Relaxed surfaces of NBa2SbSn (R3m)

Miller indices refer to the conventional cell with roughly a = 4.2 Å, c = 29.0 Å. A slab's termination, or an adsorbate's site, needn't be the most stable one. Unless it was free, the lattice is the bulk crystal's, which may come from another functional.

A (01-15) slab (10 Ba, 5 N, 5 Sb and 5 Sn atoms), relaxed in r2SCAN+rVV10 with the first 5 atoms held:
25
Lattice="4.1787 0 0 2.0893 11.8141 0 0 0 28.8451" pbc="T T F"
Ba 4.179 6.293 14.123
Sn 4.179 11.219 14.243
N 2.089 4.413 14.41
Sb 2.089 9.313 14.514
Ba 4.179 2.575 14.722
Sb 4.178 0.865 7.66
Ba 4.178 9.564 8.083
Sn 2.089 2.677 8.27
Ba 4.179 6.045 8.692
N 2.089 7.937 8.658
Sn 4.179 1.22 10.614
Ba 2.089 8.014 11.187
N 4.179 6.065 11.349
Sb 4.179 11.144 11.324
Ba 2.089 4.281 11.723
Ba 2.089 4.444 17.329
N 4.179 2.58 17.411
Sn 2.09 9.295 17.379
Ba 2.091 0.675 17.611
Sb 4.179 7.405 17.676
N 2.097 0.466 20.151
Ba 4.177 2.432 20.267
Sn 4.18 7.145 20.604
Ba 2.096 10.667 20.693
Sb 2.09 5.299 20.991

A (01-18) slab (12 Ba, 6 N, 6 Sb and 6 Sn atoms), relaxed in r2SCAN+rVV10 with the first 10 atoms held:
30
Lattice="4.1787 0 0 0 14.0115 0 0 0 30.3709" pbc="T T F"
Ba 0 8.706 13.147
N 2.089 10.566 13.251
Ba 0 12.463 13.39
Sb 2.089 1.31 14.441
Sn 0 3.229 14.6
Ba 2.089 6.213 15.771
N 0 8.074 15.875
Ba 2.089 9.971 16.013
Sb 0 12.829 17.065
Sn 2.089 0.736 17.224
Ba 0 13.669 8.129
Ba 0 3.22 8.345
N 2.089 1.387 8.497
Sb 2.089 6.292 8.451
Sn 0 7.945 9.429
Ba 2.089 11.037 10.589
N 0 12.88 10.618
Ba 2.089 0.884 10.991
Sn 2.089 5.957 11.384
Sb 0 3.93 11.765
Ba 0 3.795 18.172
N 2.089 5.672 18.399
Ba 0 7.516 18.714
Sb 2.089 10.38 19.686
Sn 0 12.294 19.923
N 0 3.057 20.605
Ba 2.089 1.403 20.846
Ba 2.089 4.905 21.135
Sn 2.089 9.197 22.323
Sb 0 7.393 22.53
